Relaxed crystal structures

MoF3 (P63/mcm), relaxed in r2SCAN+U:
{"group": "P6_3/mcm", "cell": {"a": 4.951, "c": 5.893}, "sites": [["Mo", "2b", 0, 0, 0], ["F", "6g", 0.2973, 0, 0.25]]}

MoF3 (Cmmm), relaxed in r2SCAN+U:
{"group": "Cmmm", "cell": {"a": 12.415, "b": 5.719, "c": 4.11}, "sites": [["Mo", "4g", 0.1308, 0, 0], ["F", "4i", 0, 0.226, 0], ["F", "4e", 0.25, 0.25, 0], ["F", "4h", 0.1301, 0, 0.5]]}
